Relaxed surfaces of Bi2SeS2 (Pnma)

Miller indices refer to the conventional cell with roughly a = 11.6 Å, b = 4.0 Å, c = 11.2 Å. A slab's termination, or an adsorbate's site, needn't be the most stable one. Unless it was free, the lattice is the bulk crystal's, which may come from another functional.

A (100) slab (8 Bi, 8 S and 4 Se atoms), relaxed in r2SCAN+D4:
20
Lattice="4.0306 0 0 0 11.2837 0 0 0 25.25" pbc="T T F"
S 3.023 7.663 7.146
Bi 1.008 6.068 7.933
Se 1.008 10.74 7.919
S 3.023 4.109 9.111
Bi 3.023 9.452 9.246
Bi 1.008 2.034 9.942
S 1.008 7.058 10.267
Se 3.023 0.551 11.182
Bi 3.023 5.257 11.463
S 1.008 3.487 12.139
S 3.023 9.129 13.111
Bi 1.008 10.899 13.787
Se 1.008 6.193 14.068
S 3.023 1.416 14.983
Bi 3.023 7.676 15.308
Bi 1.008 3.81 16.004
S 1.008 9.751 16.139
Bi 3.023 0.426 17.317
Se 3.023 5.098 17.331
S 1.008 2.021 18.104

A (301) slab (24 Bi, 24 S and 12 Se atoms), relaxed in r2SCAN+D4 with the first 28 atoms held:
60
Lattice="4.0306 0 0 0 35.8596 0 0 0 28.0731" pbc="T T F"
Bi 1.008 10.096 11.705
S 1.008 21.871 11.914
Bi 3.023 23.732 11.889
Bi 3.023 6.505 12.135
Bi 1.008 17.641 12.215
S 3.023 2.275 12.436
Bi 1.008 0.415 12.461
Bi 3.023 14.05 12.644
Bi 1.008 31.842 13.039
S 3.023 34.16 13.023
S 1.008 7.945 13.313
Se 3.023 10.987 13.396
Se 3.023 30.091 13.807
S 3.023 18.945 13.972
S 1.008 15.853 14.101
Se 1.008 4.706 14.266
Se 1.008 23.811 14.677
S 3.023 26.853 14.76
Bi 3.023 2.956 15.034
S 1.008 0.638 15.05
Bi 1.008 20.747 15.429
S 1.008 32.523 15.637
Bi 3.023 34.383 15.613
Bi 3.023 17.157 15.858
Bi 1.008 28.293 15.938
Bi 1.008 11.066 16.184
S 3.023 12.926 16.159
Bi 3.023 24.702 16.368
S 3.023 4.874 7.518
Bi 1.008 6.378 8.549
S 3.023 27.52 8.661
Bi 1.008 25.696 8.88
Se 1.008 1.101 9.228
S 3.023 23.571 9.31
Bi 1.008 21.152 9.418
Bi 3.023 2.961 9.593
Se 3.023 19.352 9.742
S 3.023 8.074 10.095
Se 1.008 30.151 10.44
S 1.008 4.956 10.662
Se 1.008 13.107 10.966
S 3.023 16.189 11.078
Bi 3.023 28.409 11.185
S 1.008 25.889 11.41
S 3.023 8.909 16.663
Bi 1.008 6.388 16.888
S 1.008 18.609 16.995
Se 3.023 21.691 17.108
S 3.023 29.842 17.411
Se 3.023 4.647 17.633
S 1.008 26.724 17.978
Se 1.008 15.446 18.332
Bi 1.008 31.837 18.481
Bi 3.023 13.646 18.655
S 1.008 11.227 18.763
Se 3.023 33.697 18.845
Bi 3.023 9.101 19.193
S 1.008 7.278 19.412
Bi 3.023 28.419 19.524
S 1.008 29.924 20.555
